Relaxed structures from a DFT study of Ge on P's site at the intrinsic stacking fault on (111) in AlP (F-43m)

They can include metastable forms, forms that only their symmetry keeps from distorting, and reference structures, such as a clean host or a free molecule. Many lattices were held, and may come from another functional. Learned potentials proposed many of the starting structures, and made any amorphous part.

A periodic cell with the fault and a point defect at one site (96 Al, 1 Ge and 95 P atoms, charge -1), relaxed in r2SCAN:
192
Lattice="11.6084 -6.7021 0 0 13.4042 0 0 0 25.2968" pbc="T T T"
P 5.811 -3.352 2.36
P 9.678 -3.354 2.356
P 3.892 -0.013 2.38
P 7.743 -0.005 2.36
P 5.799 3.348 2.356
P 9.667 3.35 2.36
P 1.935 3.377 2.38
P 0.002 6.708 2.36
P 3.867 6.708 2.36
P 7.734 6.697 2.36
P 11.586 6.689 2.38
P 1.935 10.058 2.356
Al 7.744 -4.472 3.139
Al 1.934 -1.107 3.136
Al 9.679 -1.119 3.139
Al 0.009 2.229 3.136
Al 3.86 2.229 3.136
Al 7.734 2.23 3.14
Al 5.798 5.583 3.14
Al -0.001 8.942 3.139
Al 3.87 8.942 3.14
Al 5.811 -1.121 3.16
Al 1.935 5.593 3.16
Al 9.667 5.581 3.16
P 7.741 -4.469 5.517
P 1.934 -1.116 5.517
P 5.813 -1.121 5.533
P 9.676 -1.117 5.517
P -0.001 2.235 5.517
P 3.869 2.235 5.517
P 7.736 2.233 5.517
P 1.934 5.597 5.533
P 5.801 5.585 5.517
P 9.664 5.581 5.533
P -0.001 8.94 5.517
P 3.87 8.94 5.517
Al 9.676 -5.585 6.304
Al 3.869 -2.231 6.304
Al 7.746 -2.237 6.308
Al 1.934 1.118 6.301
Al 5.802 1.117 6.304
Al 9.674 1.118 6.299
Al 0.002 4.468 6.304
Al 3.867 4.468 6.304
Al 7.731 4.465 6.309
Al 1.934 7.828 6.308
Al 5.804 7.82 6.299
Al 0 11.173 6.304
P 9.674 -5.583 8.677
P 3.869 -2.232 8.677
P 7.742 -2.234 8.68
P 1.935 1.119 8.675
P 5.804 1.119 8.677
P 9.673 1.119 8.673
P 0 4.469 8.677
P 3.869 4.469 8.677
P 7.735 4.468 8.68
P 1.935 7.824 8.68
P 5.804 7.821 8.673
P 0 11.172 8.677
Al 5.804 -3.35 9.468
Al 9.675 -3.351 9.473
Al 0 0.002 9.469
Al 3.869 0.002 9.47
Al 7.739 0.002 9.468
Al 1.935 3.352 9.47
Al 5.802 3.351 9.473
Al 9.673 3.352 9.468
Al -0.001 6.704 9.468
Al 3.87 6.704 9.468
Al 7.738 6.704 9.468
Al 1.934 10.057 9.473
P 5.804 -3.35 11.845
P 9.674 -3.349 11.849
P 0 0.002 11.846
P 3.869 0.002 11.847
P 7.74 0.003 11.845
P 1.935 3.353 11.847
P 5.805 3.353 11.849
P 9.675 3.352 11.845
P -0.001 6.704 11.845
P 3.871 6.704 11.845
P 7.739 6.705 11.845
P 1.935 10.055 11.849
Al 9.673 -5.584 12.641
Al 3.87 -2.233 12.641
Al 7.737 -2.231 12.639
Al 1.935 1.119 12.643
Al 5.805 1.118 12.641
Al 9.674 1.119 12.643
Al 0 4.47 12.641
Al 3.869 4.47 12.641
Al 7.741 4.471 12.639
Al 1.935 7.818 12.639
Al 5.804 7.821 12.643
Al 0 11.172 12.641
P 9.674 -5.583 15.015
P 3.87 -2.234 15.015
P 7.734 -2.23 15.012
P 1.935 1.118 15.016
P 5.805 1.119 15.015
P 9.674 1.118 15.018
P 0 4.469 15.015
P 3.871 4.469 15.015
P 7.745 4.472 15.012
P 1.935 7.814 15.012
P 5.805 7.82 15.018
P 0.001 11.171 15.015
Al 5.803 -3.349 15.81
Al 9.669 -3.347 15.8
Al 0 0.001 15.808
Al 3.871 0.001 15.808
Al 7.738 0.002 15.811
Al 1.935 3.353 15.808
Al 5.81 3.355 15.8
Al 9.676 3.353 15.811
Al 0 6.702 15.81
Al 3.87 6.702 15.811
Al 7.741 6.704 15.811
Al 1.935 10.048 15.8
P 5.802 -3.349 18.176
P 9.665 -3.345 18.16
P 0.001 0.001 18.17
P 3.869 0.001 18.17
P 7.737 0.002 18.176
P 1.935 3.351 18.17
P 5.814 3.357 18.16
P 9.677 3.353 18.176
P 0 6.7 18.176
P 3.87 6.7 18.176
P 7.742 6.704 18.176
P 1.935 10.043 18.16
Al 7.739 -4.465 18.97
Al 11.597 -4.461 18.957
Al 5.801 -1.115 18.973
Al 9.672 -1.117 18.97
Al 3.882 2.241 18.958
Al 7.74 2.237 18.97
Al 1.935 5.581 18.973
Al 5.808 5.585 18.97
Al 9.678 5.588 18.973
Al 0.002 8.934 18.97
Al 3.868 8.934 18.97
Al 1.935 12.274 18.958
P 7.741 -4.468 21.336
P 11.6 -4.463 21.305
P 5.802 -1.116 21.339
P 9.675 -1.119 21.335
P 3.879 2.239 21.305
P 7.738 2.234 21.336
P 1.935 5.582 21.339
P 5.804 5.584 21.336
P 9.677 5.586 21.339
P 0.001 8.936 21.335
P 3.869 8.937 21.336
P 1.935 12.276 21.305
Al 9.683 -5.581 22.134
Al 3.861 -2.229 22.134
Al 7.738 -2.233 22.129
Al 1.935 1.116 22.109
Al 5.796 1.121 22.134
Al 9.674 1.116 22.125
Al 0.001 4.458 22.134
Al 3.87 4.458 22.134
Al 7.741 4.469 22.129
Al 1.935 7.817 22.129
Al 5.805 7.819 22.125
Al 0.009 11.175 22.134
P 7.746 -2.239 24.498
P 11.602 -2.206 24.501
Ge 1.935 1.117 24.497
P 5.833 1.107 24.501
P 9.674 1.116 24.494
P 11.586 4.447 24.501
P 3.876 4.497 24.501
P 7.732 4.464 24.498
P 1.935 7.827 24.498
P 5.804 7.819 24.494
P 9.645 7.809 24.501
P 3.892 11.15 24.501
Al 9.686 -3.359 25.275
Al 3.884 -0.009 25.289
Al 7.751 -0.004 25.279
Al 11.605 0.012 25.278
Al 5.793 3.344 25.275
Al 9.665 3.341 25.278
Al 1.935 3.368 25.29
Al 3.873 6.714 25.279
Al 7.727 6.698 25.279
Al 11.594 6.693 25.289
Al 5.813 10.044 25.279
Al 1.935 10.066 25.275
